Relaxed surfaces of HfZr2C2 (C2/m)

Miller indices refer to the conventional cell with roughly a = 5.7 Å, b = 9.9 Å, c = 5.7 Å, beta = 109.5°. A slab's termination, or an adsorbate's site, needn't be the most stable one. Unless it was free, the lattice is the bulk crystal's, which may come from another functional.

A (131) slab (16 C, 8 Hf and 16 Zr atoms), relaxed in r2SCAN:
40
Lattice="7.4248 0 0 2.9262 8.8625 0 0 0 22.2094" pbc="T T F"
Zr 6.325 0.482 7.58
C 4.12 1.113 7.565
C 6.989 2.591 7.555
C 5.538 5.499 7.605
C 4.065 8.485 7.618
Zr 1.844 1.772 7.702
Hf 4.871 3.246 7.692
Zr 7.624 4.731 7.68
Zr 3.441 6.312 7.678
Hf 6.229 7.809 7.713
Zr 3.985 1.077 9.945
C 1.851 1.84 9.932
C 7.766 4.783 9.937
Zr 5.545 5.606 9.91
C 3.312 6.281 9.89
C 6.264 7.77 9.917
Hf 4.094 8.446 9.897
Zr 7.133 2.597 9.994
Hf 2.514 4.109 9.985
Zr 8.481 6.943 9.985
Zr 1.87 1.919 12.225
Hf 7.837 4.754 12.224
Zr 3.218 6.266 12.216
Hf 6.257 0.416 12.313
C 4.087 1.092 12.292
C 7.039 2.581 12.32
Zr 4.806 3.256 12.3
C 2.585 4.079 12.273
C 8.5 7.023 12.277
Zr 6.366 7.786 12.265
Hf 4.122 1.053 14.496
Zr 6.91 2.551 14.531
Zr 2.727 4.131 14.529
Hf 5.48 5.616 14.518
Zr 8.507 7.09 14.508
C 6.286 0.378 14.592
C 4.813 3.363 14.605
C 6.231 7.749 14.645
Zr 4.026 8.381 14.63
C 3.362 6.271 14.655

A (131) slab with H added as an adsorbate (16 C, 1 H, 8 Hf and 16 Zr atoms), relaxed in r2SCAN with the first 20 atoms held:
41
Lattice="7.4248 0 0 2.9262 8.8625 0 0 0 22.2094" pbc="T T F"
Zr 6.325 0.482 6.33
C 4.12 1.113 6.315
C 6.989 2.591 6.305
Hf 4.871 3.246 6.442
Zr 7.624 4.731 6.43
C 5.538 5.499 6.355
Zr 3.441 6.312 6.428
C 4.065 8.485 6.368
Zr 1.844 1.772 6.452
Hf 6.229 7.809 6.463
C 3.312 6.281 8.64
Hf 4.094 8.446 8.647
Zr 3.985 1.077 8.695
C 1.851 1.84 8.682
Zr 7.133 2.597 8.744
Hf 2.514 4.109 8.735
C 7.766 4.783 8.687
Zr 5.545 5.606 8.66
Zr 8.481 6.943 8.735
C 6.264 7.77 8.667
C 4.088 1.093 11.031
Zr 1.871 1.917 10.96
Zr 4.806 3.256 11.049
C 2.582 4.076 11.019
Hf 7.837 4.756 10.972
Zr 3.219 6.263 10.969
C 8.502 7.024 11.026
Zr 6.371 7.783 11.014
Hf 6.26 0.416 11.065
C 7.045 2.581 11.069
Hf 4.136 1.049 13.234
H 1.947 1.845 13.277
Zr 6.893 2.557 13.283
Zr 2.733 4.145 13.276
Hf 5.478 5.622 13.26
Zr 8.507 7.097 13.267
Zr 4.022 8.371 13.332
C 6.296 0.381 13.36
C 4.809 3.348 13.375
C 3.362 6.268 13.411
C 6.237 7.759 13.412
